Relaxed crystal structures

TeO3 (R-3c), relaxed in r2SCAN+U:
{"group": "R-3c", "cell": {"a": 4.945, "c": 13.079}, "sites": [["Te", "6b", 0, 0, 0], ["O", "18e", 0.6356, 0, 0.25]]}

BiMnAsO6 (P312), relaxed in r2SCAN+U:
{"group": "P312", "cell": {"a": 4.945, "c": 5}, "sites": [["Bi", "1a", 0, 0, 0], ["Mn", "1d", "1/3", "2/3", 0.5], ["As", "1f", "2/3", "1/3", 0.5], ["O", "6l", 0.3815, 0.0091, 0.2935]]}

BiMnTeO6 (C2), relaxed in r2SCAN+U:
{"group": "C2", "cell": {"a": 5.387, "b": 8.789, "c": 4.991, "beta": 92.71}, "sites": [["Bi", "2a", 0, 0, 0], ["Mn", "2b", 0, 0.338, 0.5], ["Te", "2b", 0, 0.6761, 0.5], ["O", "4c", 0.3711, 0.0057, 0.2847], ["O", "4c", 0.8013, 0.1871, 0.305], ["O", "4c", 0.8366, 0.8199, 0.2644]]}

MnSnO4 (P2/c), relaxed in PBE+U:
{"group": "P2/c", "cell": {"a": 4.589, "b": 5.621, "c": 5.084, "beta": 92.54}, "sites": [["Sn", "2f", 0.5, 0.6692, 0.25], ["Mn", "2e", 0, 0.1443, 0.25], ["O", "4g", 0.2225, 0.0982, 0.938], ["O", "4g", 0.2564, 0.3799, 0.4076]]}

BiMnTaO6 (P312), relaxed in r2SCAN:
{"group": "P312", "cell": {"a": 5.126, "c": 4.977}, "sites": [["Bi", "1a", 0, 0, 0], ["Mn", "1d", "1/3", "2/3", 0.5], ["Ta", "1f", "2/3", "1/3", 0.5], ["O", "6l", 0.3651, -0.0116, 0.2854]]}

BiMnNbO6 (P312), relaxed in r2SCAN:
{"group": "P312", "cell": {"a": 5.128, "c": 4.964}, "sites": [["Bi", "1a", 0, 0, 0], ["Mn", "1d", "1/3", "2/3", 0.5], ["Nb", "1f", "2/3", "1/3", 0.5], ["O", "6l", 0.3648, -0.0122, 0.2852]]}

BiMnTaO6 (P-31c), relaxed in r2SCAN+U:
{"group": "P-31c", "cell": {"a": 5.136, "c": 9.93}, "sites": [["Bi", "2b", 0, 0, 0], ["Mn", "2c", "1/3", "2/3", 0.25], ["Ta", "2d", "2/3", "1/3", 0.25], ["O", "12i", 0.0113, 0.3768, 0.1425]]}

BiMnTaO6 (P312), relaxed in r2SCAN+U:
{"group": "P312", "cell": {"a": 5.135, "c": 4.972}, "sites": [["Bi", "1a", 0, 0, 0], ["Mn", "1d", "1/3", "2/3", 0.5], ["Ta", "1f", "2/3", "1/3", 0.5], ["O", "6l", 0.3654, -0.0109, 0.2852]]}
